Relaxed crystal structures

PaGeTe (I4/mmm), relaxed in r2SCAN+rVV10:
{"group": "I4/mmm", "cell": {"a": 4.145, "c": 17.294}, "sites": [["Pa", "4e", 0, 0, 0.1195], ["Ge", "4c", 0, 0.5, 0], ["Te", "4e", 0, 0, 0.314]]}

UOsTe (F-43m), relaxed in r2SCAN+rVV10:
{"group": "F-43m", "cell": {"a": 6.541}, "sites": [["U", "4a", 0, 0, 0], ["Os", "4c", 0.25, 0.25, 0.25], ["Te", "4b", 0.5, 0.5, 0.5]]}

HfVTe (P4/nmm), relaxed in r2SCAN:
{"group": "P4/nmm", "origin": 2, "cell": {"a": 3.606, "c": 10.569}, "sites": [["Hf", "2c", 0.25, 0.25, 0.208], ["V", "2c", 0.75, -0.25, 0.061], ["Te", "2c", 0.25, 0.25, 0.6589]]}

HfTaTe (P4/nmm), no spin, relaxed in r2SCAN+rVV10:
{"group": "P4/nmm", "origin": 2, "cell": {"a": 3.59, "c": 10.656}, "sites": [["Ta", "2c", 0.25, 0.25, 0.0681], ["Hf", "2c", 0.25, 0.25, 0.7784], ["Te", "2c", 0.25, 0.25, 0.3533]]}

HfTaTe (P4/nmm), relaxed in r2SCAN+rVV10:
{"group": "P4/nmm", "origin": 2, "cell": {"a": 3.59, "c": 10.656}, "sites": [["Ta", "2c", 0.25, 0.25, 0.0681], ["Hf", "2c", 0.25, 0.25, 0.7784], ["Te", "2c", 0.25, 0.25, 0.3533]]}
